Relaxed structures from a DFT study of the aqueous cleavage of the Si-Si bond of SiH2(SiH3)-SiH3 (a cluster model of silicon) by H2F3⁻; 3 further explicit waters

They can include metastable forms and fragments. Learned potentials proposed many of the starting structures.

The reactants' complex (3 F, 16 H, 3 O and 3 Si atoms, charge -1, singlet), relaxed in B3LYP-D4 in a continuum of water:
25
pbc="F F F"
Si -0.031 0.24 -2.814
Si -0.695 -1.415 -1.288
Si -2.945 -1.111 -0.693
F 3.346 3.172 0.786
F 0.472 -1.396 3.066
F -1.335 -0.112 2.519
O 2.591 -0.915 1.554
O 1.923 1.322 0.168
O -0.637 1.85 0.879
H -0.334 1.595 -2.286
H -0.782 0.061 -4.087
H 1.422 0.157 -3.116
H 0.166 -1.386 -0.079
H -0.54 -2.752 -1.928
H -3.177 0.282 -0.23
H -3.809 -1.354 -1.88
H -3.358 -2.048 0.385
H 2.741 2.388 0.538
H -0.44 -0.755 2.79
H 1.805 -1.133 2.116
H 2.677 -1.665 0.945
H 0.974 1.508 0.4
H 2.165 0.495 0.662
H -0.946 1.113 1.463
H -1.254 1.86 0.131

The products' complex (3 F, 16 H, 3 O and 3 Si atoms, charge -1, singlet), relaxed in B3LYP-D4 in a continuum of water:
25
pbc="F F F"
Si -1.623 -1.79 1.639
Si -2.706 -0.115 0.385
Si 0.295 -1.229 -2.169
F -3.455 -1.267 -0.708
F -1.948 1.118 1.54
F 0.928 2.784 -0.972
O 2.297 0.069 1.287
O 0.467 2.06 1.246
O 2.936 0.918 -1.26
H -2.351 -2.028 2.923
H -0.232 -1.413 2.019
H -1.545 -3.11 0.949
H -4.034 0.4 0.815
H -2.004 0.569 -0.734
H -0.902 -2.032 -2.521
H 1.491 -1.846 -2.795
H 0.127 0.153 -2.676
H -0.451 1.691 1.349
H 0.682 2.475 0.013
H 1.813 -0.768 1.211
H 2.6 0.273 0.367
H 0.46 -1.215 -0.698
H 1.094 1.295 1.367
H 3.793 1.369 -1.3
H 2.269 1.638 -1.278

An intermediate (3 F, 16 H, 3 O and 3 Si atoms, charge -1, singlet), relaxed in B3LYP-D4 in a continuum of water:
25
pbc="F F F"
Si 0.325 -1.384 2.591
Si -1.31 -0.766 0.872
Si -0.586 -2.494 -0.542
F -0.759 3.28 -1.328
F 1.13 -0.047 -2.373
F -2.556 -0.175 -0.484
O 1.241 2.843 0.452
O -1.288 1.17 -2.282
O 2.262 0.503 -0.329
H 0.217 -0.622 3.882
H 1.737 -1.102 2.139
H 0.387 -2.82 3.028
H -2.501 -1.011 1.733
H -0.746 0.609 0.8
H -1.025 -2.437 -1.965
H -1.097 -3.783 0.014
H 0.899 -2.607 -0.535
H -0.434 0.688 -2.378
H 2.112 -0.153 0.373
H 1.61 0.166 -1.483
H 0.492 3.034 -0.158
H -1.817 0.642 -1.613
H -1.004 2.336 -1.754
H 1.875 1.362 0.012
H 0.834 2.766 1.329
